Relaxed structures from a DFT study of SiCl4 adsorbed on bare ZrN(100)

They can include metastable forms and reference structures, such as a clean host or a free molecule. Learned potentials proposed many of the starting structures, and made any amorphous part.

A slab (Cl4N52SiZr52), relaxed in r2SCAN+rVV10 with the first 52 atoms held:
109
Lattice="11.6696 0 0 0 11.6696 0 0 0 28" pbc="T T F"
N 0 0 5
Zr 2.244 0.449 5
N 4.488 0.898 5
Zr 6.732 1.347 5
N 8.977 1.795 5
Zr 11.221 2.244 5
N 1.795 2.693 5
Zr 4.04 3.142 5
N 6.284 3.591 5
Zr 8.528 4.04 5
N 10.772 4.488 5
Zr 1.347 4.937 5
N 3.591 5.386 5
Zr 5.835 5.835 5
N 8.079 6.284 5
Zr 10.323 6.732 5
N 0.898 7.181 5
Zr 3.142 7.63 5
N 5.386 8.079 5
Zr 7.63 8.528 5
N 9.874 8.977 5
Zr 0.449 9.425 5
N 2.693 9.874 5
Zr 4.937 10.323 5
N 7.181 10.772 5
Zr 9.425 11.221 5
Zr 0 0 7.289
N 2.244 0.449 7.289
Zr 4.488 0.898 7.289
N 6.732 1.347 7.289
Zr 8.977 1.795 7.289
N 11.221 2.244 7.289
Zr 1.795 2.693 7.289
N 4.04 3.142 7.289
Zr 6.284 3.591 7.289
N 8.528 4.04 7.289
Zr 10.772 4.488 7.289
N 1.347 4.937 7.289
Zr 3.591 5.386 7.289
N 5.835 5.835 7.289
Zr 8.079 6.284 7.289
N 10.323 6.732 7.289
Zr 0.898 7.181 7.289
N 3.142 7.63 7.289
Zr 5.386 8.079 7.289
N 7.63 8.528 7.289
Zr 9.874 8.977 7.289
N 0.449 9.425 7.289
Zr 2.693 9.874 7.289
N 4.937 10.323 7.289
Zr 7.181 10.772 7.289
N 9.425 11.221 7.289
Zr 2.245 0.442 9.578
N 4.488 0.9 9.62
Zr 6.737 1.341 9.582
N 8.978 1.796 9.607
Zr 11.22 2.25 9.585
N 1.798 2.698 9.629
Zr 4.036 3.155 9.558
N 6.28 3.596 9.619
Zr 8.529 4.042 9.583
N 10.783 4.495 9.623
Zr 1.358 4.958 9.575
Zr 5.816 5.843 9.582
N 8.073 6.285 9.62
Zr 10.334 6.736 9.59
Zr 3.14 7.624 9.583
N 5.378 8.076 9.645
Zr 7.618 8.524 9.588
N 9.878 8.975 9.624
Zr 0.463 9.416 9.58
N 2.693 9.868 9.615
Zr 4.929 10.305 9.582
N 7.175 10.765 9.616
Zr 9.425 11.22 9.584
N 0 11.666 9.614
N 3.59 5.387 9.655
N 0.903 7.184 9.653
Zr -0.001 0.005 11.778
Zr 4.492 0.896 11.773
Zr 8.979 1.796 11.775
Zr 1.798 2.696 11.793
N 4.054 3.114 11.805
Zr 6.292 3.585 11.777
Zr 10.767 4.494 11.784
N 1.331 4.939 11.828
Zr 8.078 6.286 11.781
N 3.158 7.624 11.793
Zr 9.875 8.974 11.784
Zr 2.679 9.927 11.842
Zr 7.181 10.767 11.782
N 2.244 0.473 11.881
N 6.733 1.341 11.912
N 11.222 2.255 11.914
N 8.528 4.04 11.916
N 5.832 5.822 11.872
N 10.33 6.735 11.917
Zr 0.933 7.192 11.899
Zr 5.358 8.072 11.883
N 7.628 8.527 11.915
N 0.438 9.433 11.854
N 4.938 10.33 11.879
N 9.426 11.221 11.914
Zr 3.597 5.338 11.951
Cl 3.321 4.773 14.407
Si 2.361 7.768 14.546
Cl 4.638 7.865 14.533
Cl 2.325 10.051 14.521
Cl 2.088 7.499 16.591

A slab (Cl4N52SiZr52), relaxed in r2SCAN+rVV10 with the first 52 atoms held:
109
Lattice="11.6696 0 0 0 11.6696 0 0 0 28" pbc="T T F"
N 0 0 5
Zr 2.244 0.449 5
N 4.488 0.898 5
Zr 6.732 1.347 5
N 8.977 1.795 5
Zr 11.221 2.244 5
N 1.795 2.693 5
Zr 4.04 3.142 5
N 6.284 3.591 5
Zr 8.528 4.04 5
N 10.772 4.488 5
Zr 1.347 4.937 5
N 3.591 5.386 5
Zr 5.835 5.835 5
N 8.079 6.284 5
Zr 10.323 6.732 5
N 0.898 7.181 5
Zr 3.142 7.63 5
N 5.386 8.079 5
Zr 7.63 8.528 5
N 9.874 8.977 5
Zr 0.449 9.425 5
N 2.693 9.874 5
Zr 4.937 10.323 5
N 7.181 10.772 5
Zr 9.425 11.221 5
Zr 0 0 7.289
N 2.244 0.449 7.289
Zr 4.488 0.898 7.289
N 6.732 1.347 7.289
Zr 8.977 1.795 7.289
N 11.221 2.244 7.289
Zr 1.795 2.693 7.289
N 4.04 3.142 7.289
Zr 6.284 3.591 7.289
N 8.528 4.04 7.289
Zr 10.772 4.488 7.289
N 1.347 4.937 7.289
Zr 3.591 5.386 7.289
N 5.835 5.835 7.289
Zr 8.079 6.284 7.289
N 10.323 6.732 7.289
Zr 0.898 7.181 7.289
N 3.142 7.63 7.289
Zr 5.386 8.079 7.289
N 7.63 8.528 7.289
Zr 9.874 8.977 7.289
N 0.449 9.425 7.289
Zr 2.693 9.874 7.289
N 4.937 10.323 7.289
Zr 7.181 10.772 7.289
N 9.425 11.221 7.289
N 0.003 0.001 9.612
Zr 2.241 0.461 9.583
N 4.489 0.896 9.626
Zr 6.731 1.355 9.583
N 8.978 1.797 9.613
Zr 11.229 2.247 9.587
N 1.801 2.696 9.63
Zr 4.036 3.16 9.576
N 6.276 3.599 9.636
Zr 8.516 4.036 9.588
N 10.772 4.488 9.616
Zr 1.36 4.932 9.588
N 3.593 5.387 9.601
Zr 5.821 5.843 9.588
N 8.072 6.283 9.626
Zr 10.323 6.73 9.582
N 0.908 7.178 9.622
Zr 3.164 7.622 9.578
Zr 7.611 8.521 9.574
N 9.865 8.974 9.615
Zr 0.452 9.425 9.581
N 2.698 9.873 9.622
Zr 4.941 10.302 9.572
N 7.178 10.772 9.622
Zr 9.427 11.222 9.585
N 5.386 8.075 9.657
Zr 4.488 0.897 11.78
Zr 8.975 1.797 11.78
N 4.043 3.125 11.806
Zr 10.774 4.488 11.78
Zr 3.58 5.403 11.848
N 5.846 5.838 11.848
Zr 8.08 6.28 11.789
Zr 0.889 7.184 11.78
Zr 9.883 8.976 11.774
Zr 2.694 9.87 11.781
Zr 7.183 10.772 11.782
Zr 0.001 11.668 11.78
N 2.25 0.442 11.888
N 6.73 1.335 11.895
N 11.219 2.243 11.911
Zr 1.801 2.689 11.858
Zr 6.282 3.579 11.857
N 8.525 4.039 11.912
N 1.333 4.938 11.886
N 10.321 6.733 11.914
N 3.137 7.639 11.866
N 7.643 8.529 11.85
N 0.453 9.427 11.916
N 4.936 10.329 11.852
N 9.426 11.217 11.913
Zr 5.39 8.082 12.002
Si 3.789 4.473 14.497
Cl 5.469 8.147 14.47
Cl 2.389 2.727 14.588
Cl 5.75 3.427 14.598
Cl 3.633 5.102 16.462

A slab (Cl4N52SiZr52), relaxed in r2SCAN+rVV10 with the first 52 atoms held:
109
Lattice="11.6696 0 0 0 11.6696 0 0 0 28" pbc="T T F"
N 0 0 5
Zr 2.244 0.449 5
N 4.488 0.898 5
Zr 6.732 1.347 5
N 8.977 1.795 5
Zr 11.221 2.244 5
N 1.795 2.693 5
Zr 4.04 3.142 5
N 6.284 3.591 5
Zr 8.528 4.04 5
N 10.772 4.488 5
Zr 1.347 4.937 5
N 3.591 5.386 5
Zr 5.835 5.835 5
N 8.079 6.284 5
Zr 10.323 6.732 5
N 0.898 7.181 5
Zr 3.142 7.63 5
N 5.386 8.079 5
Zr 7.63 8.528 5
N 9.874 8.977 5
Zr 0.449 9.425 5
N 2.693 9.874 5
Zr 4.937 10.323 5
N 7.181 10.772 5
Zr 9.425 11.221 5
Zr 0 0 7.289
N 2.244 0.449 7.289
Zr 4.488 0.898 7.289
N 6.732 1.347 7.289
Zr 8.977 1.795 7.289
N 11.221 2.244 7.289
Zr 1.795 2.693 7.289
N 4.04 3.142 7.289
Zr 6.284 3.591 7.289
N 8.528 4.04 7.289
Zr 10.772 4.488 7.289
N 1.347 4.937 7.289
Zr 3.591 5.386 7.289
N 5.835 5.835 7.289
Zr 8.079 6.284 7.289
N 10.323 6.732 7.289
Zr 0.898 7.181 7.289
N 3.142 7.63 7.289
Zr 5.386 8.079 7.289
N 7.63 8.528 7.289
Zr 9.874 8.977 7.289
N 0.449 9.425 7.289
Zr 2.693 9.874 7.289
N 4.937 10.323 7.289
Zr 7.181 10.772 7.289
N 9.425 11.221 7.289
Zr 2.255 0.452 9.586
N 4.495 0.897 9.629
Zr 6.737 1.332 9.578
N 8.973 1.784 9.637
Zr 11.211 2.238 9.587
N 1.792 2.69 9.613
Zr 4.042 3.133 9.583
N 6.286 3.585 9.617
Zr 8.531 4.029 9.583
N 10.769 4.495 9.62
Zr 1.346 4.935 9.585
N 3.591 5.383 9.609
Zr 5.834 5.838 9.582
N 8.081 6.285 9.622
Zr 10.319 6.751 9.574
N 0.894 7.186 9.62
Zr 3.14 7.632 9.582
N 5.395 8.086 9.621
Zr 7.647 8.543 9.578
Zr 0.428 9.424 9.574
N 2.688 9.877 9.622
Zr 4.95 10.335 9.587
N 7.184 10.771 9.601
Zr 9.415 11.206 9.587
N 11.666 11.667 9.627
N 9.873 8.979 9.658
Zr 11.668 0.003 11.789
N 6.729 1.364 11.806
Zr 1.793 2.693 11.779
Zr 6.284 3.599 11.78
Zr 10.772 4.479 11.779
Zr 3.591 5.39 11.775
Zr 8.077 6.285 11.782
Zr 0.9 7.182 11.784
Zr 5.379 8.072 11.78
N 0.458 9.428 11.849
Zr 2.702 9.88 11.78
Zr 7.177 10.751 11.847
N 9.435 11.22 11.849
N 2.245 0.448 11.911
Zr 4.491 0.904 11.858
Zr 8.972 1.804 11.858
N 11.221 2.241 11.916
N 4.04 3.152 11.889
N 8.525 4.046 11.893
N 1.344 4.939 11.913
N 5.834 5.838 11.914
N 10.326 6.722 11.851
N 3.137 7.634 11.916
N 7.63 8.515 11.866
N 4.927 10.318 11.885
Zr 9.879 8.975 12.002
Si 7.011 0.016 14.495
Cl 9.977 8.936 14.471
Cl 5.051 1.092 14.588
Cl 8.422 1.732 14.6
Cl 7.108 11.036 16.458

A slab (Cl4N52SiZr52), relaxed in r2SCAN+rVV10 with the first 52 atoms held:
109
Lattice="11.6696 0 0 0 11.6696 0 0 0 28" pbc="T T F"
N 0 0 5
Zr 2.244 0.449 5
N 4.488 0.898 5
Zr 6.732 1.347 5
N 8.977 1.795 5
Zr 11.221 2.244 5
N 1.795 2.693 5
Zr 4.04 3.142 5
N 6.284 3.591 5
Zr 8.528 4.04 5
N 10.772 4.488 5
Zr 1.347 4.937 5
N 3.591 5.386 5
Zr 5.835 5.835 5
N 8.079 6.284 5
Zr 10.323 6.732 5
N 0.898 7.181 5
Zr 3.142 7.63 5
N 5.386 8.079 5
Zr 7.63 8.528 5
N 9.874 8.977 5
Zr 0.449 9.425 5
N 2.693 9.874 5
Zr 4.937 10.323 5
N 7.181 10.772 5
Zr 9.425 11.221 5
Zr 0 0 7.289
N 2.244 0.449 7.289
Zr 4.488 0.898 7.289
N 6.732 1.347 7.289
Zr 8.977 1.795 7.289
N 11.221 2.244 7.289
Zr 1.795 2.693 7.289
N 4.04 3.142 7.289
Zr 6.284 3.591 7.289
N 8.528 4.04 7.289
Zr 10.772 4.488 7.289
N 1.347 4.937 7.289
Zr 3.591 5.386 7.289
N 5.835 5.835 7.289
Zr 8.079 6.284 7.289
N 10.323 6.732 7.289
Zr 0.898 7.181 7.289
N 3.142 7.63 7.289
Zr 5.386 8.079 7.289
N 7.63 8.528 7.289
Zr 9.874 8.977 7.289
N 0.449 9.425 7.289
Zr 2.693 9.874 7.289
N 4.937 10.323 7.289
Zr 7.181 10.772 7.289
N 9.425 11.221 7.289
Zr 2.248 0.444 9.582
N 4.49 0.896 9.609
Zr 6.731 1.349 9.585
N 8.977 1.794 9.619
Zr 11.22 2.254 9.575
N 1.795 2.696 9.613
Zr 4.041 3.143 9.583
N 6.292 3.596 9.62
Zr 8.534 4.059 9.578
N 10.771 4.496 9.614
Zr 1.334 4.946 9.584
N 3.588 5.388 9.618
Zr 5.847 5.837 9.59
Zr 10.32 6.737 9.584
N 0.89 7.179 9.645
Zr 3.129 7.627 9.588
N 5.393 8.076 9.626
Zr 7.649 8.517 9.576
Zr 0.436 9.408 9.581
N 2.684 9.868 9.619
Zr 4.938 10.32 9.587
N 7.184 10.764 9.627
Zr 9.428 11.207 9.559
N 11.667 11.667 9.621
N 8.086 6.286 9.652
N 9.873 8.976 9.655
Zr 0.003 0.008 11.777
Zr 4.491 0.894 11.778
Zr 8.974 1.799 11.774
Zr 1.803 2.69 11.776
Zr 6.283 3.595 11.784
Zr 10.782 4.436 11.842
Zr 3.587 5.388 11.781
N 10.336 6.746 11.794
Zr 5.384 8.074 11.784
N 7.616 8.523 11.83
Zr 2.696 9.87 11.782
Zr 7.184 10.769 11.794
N 9.427 11.252 11.806
N 2.247 0.442 11.913
N 6.737 1.35 11.914
N 11.225 2.224 11.877
N 4.042 3.14 11.914
N 8.52 4.033 11.853
N 1.351 4.928 11.882
N 5.842 5.836 11.915
Zr 8.116 6.292 11.899
Zr 0.872 7.172 11.883
N 3.138 7.628 11.915
N 0.442 9.435 11.869
N 4.941 10.319 11.918
Zr 9.859 9.023 11.951
Cl 9.386 9.443 14.407
Cl 10.503 4.189 14.521
Si 9.656 6.311 14.547
Cl 0.125 7.099 14.531
Cl 9.307 6.455 16.593

A slab (Cl4N52SiZr52), relaxed in r2SCAN+rVV10 with the first 52 atoms held:
109
Lattice="11.6696 0 0 0 11.6696 0 0 0 28" pbc="T T F"
N 0 0 5
Zr 2.244 0.449 5
N 4.488 0.898 5
Zr 6.732 1.347 5
N 8.977 1.795 5
Zr 11.221 2.244 5
N 1.795 2.693 5
Zr 4.04 3.142 5
N 6.284 3.591 5
Zr 8.528 4.04 5
N 10.772 4.488 5
Zr 1.347 4.937 5
N 3.591 5.386 5
Zr 5.835 5.835 5
N 8.079 6.284 5
Zr 10.323 6.732 5
N 0.898 7.181 5
Zr 3.142 7.63 5
N 5.386 8.079 5
Zr 7.63 8.528 5
N 9.874 8.977 5
Zr 0.449 9.425 5
N 2.693 9.874 5
Zr 4.937 10.323 5
N 7.181 10.772 5
Zr 9.425 11.221 5
Zr 0 0 7.289
N 2.244 0.449 7.289
Zr 4.488 0.898 7.289
N 6.732 1.347 7.289
Zr 8.977 1.795 7.289
N 11.221 2.244 7.289
Zr 1.795 2.693 7.289
N 4.04 3.142 7.289
Zr 6.284 3.591 7.289
N 8.528 4.04 7.289
Zr 10.772 4.488 7.289
N 1.347 4.937 7.289
Zr 3.591 5.386 7.289
N 5.835 5.835 7.289
Zr 8.079 6.284 7.289
N 10.323 6.732 7.289
Zr 0.898 7.181 7.289
N 3.142 7.63 7.289
Zr 5.386 8.079 7.289
N 7.63 8.528 7.289
Zr 9.874 8.977 7.289
N 0.449 9.425 7.289
Zr 2.693 9.874 7.289
N 4.937 10.323 7.289
Zr 7.181 10.772 7.289
N 9.425 11.221 7.289
N 0.007 0.003 9.62
Zr 2.263 0.453 9.574
Zr 6.718 1.357 9.587
N 8.965 1.799 9.637
Zr 11.211 2.241 9.583
N 1.796 2.691 9.622
Zr 4.055 3.125 9.578
N 6.283 3.588 9.601
Zr 8.513 4.035 9.579
N 10.766 4.486 9.617
Zr 1.349 4.938 9.582
N 3.598 5.377 9.621
Zr 5.847 5.822 9.587
N 8.078 6.277 9.629
Zr 10.314 6.731 9.583
N 0.894 7.181 9.609
Zr 3.143 7.632 9.582
N 5.389 8.083 9.622
Zr 7.634 8.518 9.587
N 9.871 8.98 9.613
Zr 0.447 9.426 9.585
N 2.698 9.878 9.62
Zr 4.935 10.344 9.574
N 7.178 10.776 9.628
Zr 9.419 11.231 9.587
N 4.491 0.899 9.658
Zr 11.661 0 11.779
N 6.732 1.337 11.848
Zr 1.797 2.695 11.782
Zr 6.263 3.595 11.848
N 8.545 4.043 11.806
Zr 10.78 4.489 11.78
Zr 3.584 5.393 11.78
Zr 0.901 7.181 11.775
Zr 5.391 8.07 11.78
Zr 9.874 8.979 11.779
Zr 2.694 9.872 11.784
N 4.94 10.313 11.848
Zr 7.184 10.773 11.789
N 2.234 0.446 11.852
Zr 8.985 1.8 11.858
N 11.227 2.247 11.893
N 4.027 3.142 11.866
N 1.35 4.938 11.914
N 5.829 5.845 11.886
Zr 8.086 6.281 11.858
N 10.334 6.732 11.889
N 3.146 7.635 11.916
N 7.629 8.527 11.911
N 0.45 9.428 11.913
N 9.423 11.22 11.916
Zr 4.487 0.894 12.002
Cl 4.459 0.794 14.471
Si 7.198 3.76 14.496
Cl 8.908 2.342 14.6
Cl 8.284 5.716 14.587
Cl 6.555 3.669 16.461

A slab (Cl4N52SiZr52), relaxed in r2SCAN+rVV10 with the first 52 atoms held:
109
Lattice="11.6696 0 0 0 11.6696 0 0 0 28" pbc="T T F"
N 0 0 5
Zr 2.244 0.449 5
N 4.488 0.898 5
Zr 6.732 1.347 5
N 8.977 1.795 5
Zr 11.221 2.244 5
N 1.795 2.693 5
Zr 4.04 3.142 5
N 6.284 3.591 5
Zr 8.528 4.04 5
N 10.772 4.488 5
Zr 1.347 4.937 5
N 3.591 5.386 5
Zr 5.835 5.835 5
N 8.079 6.284 5
Zr 10.323 6.732 5
N 0.898 7.181 5
Zr 3.142 7.63 5
N 5.386 8.079 5
Zr 7.63 8.528 5
N 9.874 8.977 5
Zr 0.449 9.425 5
N 2.693 9.874 5
Zr 4.937 10.323 5
N 7.181 10.772 5
Zr 9.425 11.221 5
Zr 0 0 7.289
N 2.244 0.449 7.289
Zr 4.488 0.898 7.289
N 6.732 1.347 7.289
Zr 8.977 1.795 7.289
N 11.221 2.244 7.289
Zr 1.795 2.693 7.289
N 4.04 3.142 7.289
Zr 6.284 3.591 7.289
N 8.528 4.04 7.289
Zr 10.772 4.488 7.289
N 1.347 4.937 7.289
Zr 3.591 5.386 7.289
N 5.835 5.835 7.289
Zr 8.079 6.284 7.289
N 10.323 6.732 7.289
Zr 0.898 7.181 7.289
N 3.142 7.63 7.289
Zr 5.386 8.079 7.289
N 7.63 8.528 7.289
Zr 9.874 8.977 7.289
N 0.449 9.425 7.289
Zr 2.693 9.874 7.289
N 4.937 10.323 7.289
Zr 7.181 10.772 7.289
N 9.425 11.221 7.289
N 0.004 0 9.622
Zr 2.24 0.47 9.571
N 4.484 0.899 9.622
Zr 6.729 1.346 9.581
N 8.986 1.798 9.615
Zr 11.24 2.252 9.573
Zr 4.017 3.15 9.578
N 6.273 3.594 9.622
Zr 8.528 4.042 9.582
N 10.779 4.489 9.626
Zr 1.361 4.929 9.588
N 3.589 5.385 9.601
Zr 5.821 5.84 9.588
N 8.079 6.284 9.616
Zr 10.335 6.736 9.587
N 0.906 7.173 9.637
Zr 3.145 7.611 9.576
N 5.38 8.076 9.629
Zr 7.622 8.525 9.587
N 9.873 8.975 9.613
Zr 0.45 9.417 9.583
N 2.693 9.876 9.626
Zr 4.941 10.311 9.583
N 7.178 10.771 9.612
Zr 9.424 11.22 9.585
N 1.795 2.696 9.657
Zr -0.001 0 11.783
N 2.246 0.441 11.848
Zr 4.487 0.901 11.782
Zr 8.968 1.796 11.774
N 11.208 2.243 11.85
Zr 6.292 3.588 11.781
Zr 10.771 4.492 11.789
Zr 3.602 5.369 11.849
Zr 8.077 6.284 11.78
N 3.139 7.646 11.806
Zr 9.876 8.976 11.78
Zr 2.693 9.874 11.78
Zr 7.18 10.774 11.78
N 6.729 1.345 11.916
N 4.044 3.133 11.866
N 8.53 4.039 11.914
N 1.336 4.932 11.85
N 5.849 5.833 11.886
N 10.326 6.732 11.912
Zr 0.899 7.193 11.858
Zr 5.382 8.083 11.857
N 7.632 8.529 11.912
N 0.452 9.436 11.894
N 4.931 10.33 11.889
N 9.425 11.224 11.913
Zr 1.791 2.689 12.001
Cl 1.715 2.59 14.469
Si 3.395 6.303 14.497
Cl 1.437 7.352 14.599
Cl 4.796 8.045 14.588
Cl 3.554 5.672 16.462

A slab (Cl4N52SiZr52), relaxed in r2SCAN+rVV10 with the first 52 atoms held:
109
Lattice="11.6696 0 0 0 11.6696 0 0 0 28" pbc="T T F"
N 0 0 5
Zr 2.244 0.449 5
N 4.488 0.898 5
Zr 6.732 1.347 5
N 8.977 1.795 5
Zr 11.221 2.244 5
N 1.795 2.693 5
Zr 4.04 3.142 5
N 6.284 3.591 5
Zr 8.528 4.04 5
N 10.772 4.488 5
Zr 1.347 4.937 5
N 3.591 5.386 5
Zr 5.835 5.835 5
N 8.079 6.284 5
Zr 10.323 6.732 5
N 0.898 7.181 5
Zr 3.142 7.63 5
N 5.386 8.079 5
Zr 7.63 8.528 5
N 9.874 8.977 5
Zr 0.449 9.425 5
N 2.693 9.874 5
Zr 4.937 10.323 5
N 7.181 10.772 5
Zr 9.425 11.221 5
Zr 0 0 7.289
N 2.244 0.449 7.289
Zr 4.488 0.898 7.289
N 6.732 1.347 7.289
Zr 8.977 1.795 7.289
N 11.221 2.244 7.289
Zr 1.795 2.693 7.289
N 4.04 3.142 7.289
Zr 6.284 3.591 7.289
N 8.528 4.04 7.289
Zr 10.772 4.488 7.289
N 1.347 4.937 7.289
Zr 3.591 5.386 7.289
N 5.835 5.835 7.289
Zr 8.079 6.284 7.289
N 10.323 6.732 7.289
Zr 0.898 7.181 7.289
N 3.142 7.63 7.289
Zr 5.386 8.079 7.289
N 7.63 8.528 7.289
Zr 9.874 8.977 7.289
N 0.449 9.425 7.289
Zr 2.693 9.874 7.289
N 4.937 10.323 7.289
Zr 7.181 10.772 7.289
N 9.425 11.221 7.289
N 0 0.005 9.633
Zr 2.229 0.458 9.582
N 4.485 0.9 9.618
Zr 6.744 1.349 9.59
Zr 11.221 2.244 9.584
N 1.788 2.691 9.642
Zr 4.027 3.138 9.586
N 6.289 3.588 9.624
Zr 8.545 4.03 9.577
N 10.772 4.484 9.634
Zr 1.337 4.92 9.58
N 3.583 5.38 9.617
Zr 5.835 5.833 9.585
N 8.08 6.278 9.617
Zr 10.325 6.722 9.571
N 0.896 7.18 9.62
Zr 3.145 7.625 9.582
N 5.387 8.079 9.607
Zr 7.628 8.532 9.584
N 9.875 8.978 9.621
Zr 0.446 9.437 9.569
N 2.691 9.879 9.616
Zr 4.938 10.325 9.582
N 7.19 10.778 9.621
Zr 9.434 11.239 9.576
N 8.984 1.798 9.655
Zr 4.488 0.899 11.78
N 11.238 2.248 11.8
Zr 6.284 3.587 11.783
N 8.515 4.04 11.842
Zr 3.592 5.383 11.781
Zr 8.077 6.285 11.782
Zr 0.901 7.186 11.776
Zr 5.387 8.078 11.776
Zr 9.871 8.977 11.78
Zr 2.7 9.871 11.777
Zr 7.179 10.776 11.783
N 9.414 11.219 11.842
N 2.248 0.438 11.871
N 6.741 1.348 11.916
Zr 9.009 1.804 11.894
Zr 1.775 2.686 11.886
N 4.038 3.14 11.912
Zr 10.76 4.536 11.892
N 1.346 4.946 11.869
N 5.836 5.833 11.915
N 10.321 6.754 11.859
N 3.143 7.625 11.913
N 7.631 8.534 11.913
N 0.454 9.406 11.857
N 4.938 10.323 11.915
Zr 0.01 11.621 11.892
Cl 1.151 2.565 14.518
Cl 10.405 4.669 14.469
Cl 11.404 11.361 14.469
Si 10.566 2.112 14.559
Cl 10.319 2.062 16.627

A slab (Cl4N52SiZr52), relaxed in rev-vdW-DF2 with the first 52 atoms held:
109
Lattice="11.6754 0 0 0 11.6754 0 0 0 28.014" pbc="T T F"
N 0 0 5.003
Zr 2.245 0.449 5.003
N 4.49 0.898 5.003
Zr 6.735 1.348 5.003
N 8.982 1.796 5.003
Zr 11.227 2.245 5.003
N 1.796 2.694 5.003
Zr 4.042 3.144 5.003
N 6.287 3.593 5.003
Zr 8.532 4.042 5.003
N 10.777 4.49 5.003
Zr 1.348 4.939 5.003
N 3.593 5.389 5.003
Zr 5.838 5.838 5.003
N 8.083 6.287 5.003
Zr 10.328 6.735 5.003
N 0.898 7.185 5.003
Zr 3.144 7.634 5.003
N 5.389 8.083 5.003
Zr 7.634 8.532 5.003
N 9.879 8.982 5.003
Zr 0.449 9.43 5.003
N 2.694 9.879 5.003
Zr 4.939 10.328 5.003
N 7.185 10.777 5.003
Zr 9.43 11.227 5.003
Zr 0 0 7.293
N 2.245 0.449 7.293
Zr 4.49 0.898 7.293
N 6.735 1.348 7.293
Zr 8.982 1.796 7.293
N 11.227 2.245 7.293
Zr 1.796 2.694 7.293
N 4.042 3.144 7.293
Zr 6.287 3.593 7.293
N 8.532 4.042 7.293
Zr 10.777 4.49 7.293
N 1.348 4.939 7.293
Zr 3.593 5.389 7.293
N 5.838 5.838 7.293
Zr 8.083 6.287 7.293
N 10.328 6.735 7.293
Zr 0.898 7.185 7.293
N 3.144 7.634 7.293
Zr 5.389 8.083 7.293
N 7.634 8.532 7.293
Zr 9.879 8.982 7.293
N 0.449 9.43 7.293
Zr 2.694 9.879 7.293
N 4.939 10.328 7.293
Zr 7.185 10.777 7.293
N 9.43 11.227 7.293
N -0.001 0.005 9.631
Zr 2.229 0.459 9.585
N 4.487 0.9 9.622
Zr 6.747 1.35 9.592
Zr 11.228 2.245 9.591
N 1.79 2.692 9.641
Zr 4.027 3.14 9.589
N 6.291 3.59 9.627
Zr 8.549 4.033 9.582
N 10.778 4.486 9.631
Zr 1.337 4.921 9.584
N 3.586 5.383 9.621
Zr 5.838 5.836 9.586
N 8.084 6.283 9.62
Zr 10.331 6.725 9.575
N 0.897 7.184 9.623
Zr 3.145 7.629 9.584
N 5.389 8.083 9.613
Zr 7.633 8.536 9.586
N 9.88 8.982 9.622
Zr 0.446 9.443 9.573
N 2.692 9.884 9.62
Zr 4.939 10.33 9.584
N 7.193 10.783 9.624
Zr 9.44 11.244 9.581
N 8.988 1.799 9.652
Zr 4.489 0.9 11.785
N 11.242 2.248 11.818
Zr 6.288 3.589 11.787
Zr 3.593 5.385 11.786
Zr 8.082 6.287 11.786
Zr 0.9 7.188 11.781
Zr 5.39 8.082 11.782
Zr 9.877 8.983 11.784
Zr 2.7 9.876 11.783
Zr 7.183 10.782 11.787
N 2.251 0.437 11.874
N 6.742 1.349 11.918
Zr 9.01 1.804 11.882
Zr 1.776 2.688 11.893
N 4.041 3.142 11.913
N 8.519 4.043 11.853
Zr 10.766 4.536 11.892
N 1.348 4.949 11.873
N 5.839 5.837 11.915
N 10.326 6.758 11.864
N 3.145 7.628 11.913
N 7.634 8.538 11.914
N 0.455 9.409 11.86
N 4.94 10.327 11.915
N 9.418 11.224 11.852
Zr 0.009 11.63 11.896
Cl 1.205 2.577 14.522
Cl 10.437 4.687 14.472
Cl 11.44 11.356 14.464
Si 10.588 2.13 14.579
Cl 10.366 2.073 16.669
